Relaxed surfaces of AlZn3Mg12Se16 (R3m)

Miller indices refer to the conventional cell with roughly a = 16.6 Å, c = 20.4 Å. A slab's termination, or an adsorbate's site, needn't be the most stable one. Unless it was free, the lattice is the bulk crystal's, which may come from another functional.

A (11-20) slab (4 Al, 48 Mg, 64 Se and 12 Zn atoms), relaxed in r2SCAN with the first 64 atoms held:
128
Lattice="11.7778 0 0 0.0866 16.6868 0 0 0 29.1021" pbc="T T F"
Zn 0.013 0.042 11.398
Se 7.291 1.971 11.398
Se 1.378 2.1 11.398
Mg 5.821 4.176 11.398
Mg 11.628 4.296 11.398
Se 1.555 6.286 11.398
Se 7.204 6.296 11.398
Al 10.98 7.16 11.398
Zn 5.846 8.343 11.398
Se 1.507 10.402 11.398
Se 7.343 10.366 11.398
Mg 0.154 12.494 11.398
Mg 5.927 12.503 11.398
Se 1.518 14.704 11.398
Se 7.376 14.711 11.398
Al 5.972 16.682 11.398
Mg 8.954 6.198 13.292
Se 4.494 0.011 13.377
Mg 2.984 10.482 13.403
Se 10.436 16.657 13.415
Mg 8.847 2.024 13.541
Mg 2.903 2.133 13.452
Mg 2.989 6.272 13.507
Se 4.469 8.369 13.456
Se 10.369 8.393 13.497
Mg 8.876 10.46 13.461
Se 4.554 12.545 13.548
Se 10.402 12.524 13.479
Mg 3.011 14.575 13.463
Mg 8.925 14.599 13.548
Se 10.354 4.056 13.629
Se 4.46 4.158 13.552
Mg 0.032 0 15.537
Zn 5.941 4.202 15.542
Se 7.403 6.19 15.473
Mg 5.982 8.318 15.506
Se 1.531 10.458 15.538
Se 7.352 10.476 15.538
Zn 0.064 12.454 15.494
Se 1.503 14.518 15.535
Se 1.487 2.115 15.57
Se 7.308 2.133 15.57
Zn 0.021 4.111 15.614
Se 1.459 6.175 15.573
Mg 0.076 8.343 15.571
Zn 5.984 12.545 15.566
Se 7.447 14.534 15.635
Mg 6.025 16.661 15.602
Se 10.397 12.4 17.479
Se 10.326 0.05 17.611
Mg 8.832 2.117 17.647
Se 4.511 4.202 17.56
Se 10.359 4.181 17.629
Mg 2.968 6.232 17.645
Mg 8.882 6.256 17.56
Mg 8.89 10.368 17.567
Se 4.504 12.501 17.556
Mg 3.032 14.615 17.601
Se 4.426 0.025 17.652
Mg 2.941 2.138 17.705
Se 10.393 8.314 17.693
Se 4.538 8.354 17.731
Mg 2.947 10.476 17.656
Mg 8.997 14.541 17.816
Se 1.587 2.1 7.097
Se 7.342 2.134 7.072
Se 1.548 6.184 7.124
Se 1.608 10.526 7.113
Se 7.47 10.496 7.105
Se 1.593 14.539 7.138
Se 7.453 14.539 7.093
Se 7.513 6.179 7.22
Mg 6.28 16.68 7.599
Mg 0.333 0.003 7.655
Zn 0.479 4.135 7.698
Zn 6.346 4.203 7.749
Mg 6.329 8.33 7.709
Mg 0.442 8.378 7.68
Zn 6.373 12.5 7.72
Zn 0.482 12.506 7.767
Mg 8.797 2.04 9.153
Se 10.345 4.046 9.16
Mg 2.982 6.269 9.231
Mg 8.898 14.605 9.19
Mg 2.871 2.129 9.288
Se 4.445 4.145 9.258
Se 10.328 8.413 9.323
Mg 2.935 10.484 9.32
Mg 8.841 10.488 9.258
Se 4.527 12.539 9.272
Se 10.39 12.544 9.314
Mg 2.973 14.565 9.271
Mg 8.928 6.201 9.426
Se 4.441 8.381 9.37
Se 10.382 16.673 9.401
Se 4.44 0.006 9.465
Se 1.442 2.011 19.72
Se 7.309 2.016 19.702
Se 1.448 6.348 19.707
Se 7.307 6.362 19.674
Al 5.924 8.357 19.716
Se 7.327 10.323 19.688
Se 1.355 10.475 19.69
Se 1.618 14.615 19.727
Se 7.224 14.635 19.709
Al 11.127 15.632 19.731
Zn 5.776 0.008 19.777
Mg 0.079 4.121 19.793
Mg 5.867 4.139 19.77
Zn 11.795 8.393 19.78
Mg 5.828 12.524 19.779
Mg 11.533 12.727 19.823
Mg 9.256 1.993 21.328
Mg 9.267 6.248 21.341
Mg 3.344 6.255 21.339
Mg 3.24 10.495 21.332
Mg 9.243 14.458 21.262
Mg 3.287 2.123 21.361
Mg 9.225 10.3 21.444
Mg 3.483 14.706 21.43
Se 4.664 8.396 21.726
Se 4.655 0.101 21.93
Se 10.383 4.133 21.891
Se 4.569 4.21 21.949
Se 10.57 8.272 21.889
Se 10.563 16.608 21.896
Se 4.537 12.496 21.968
Se 10.33 12.364 22.097
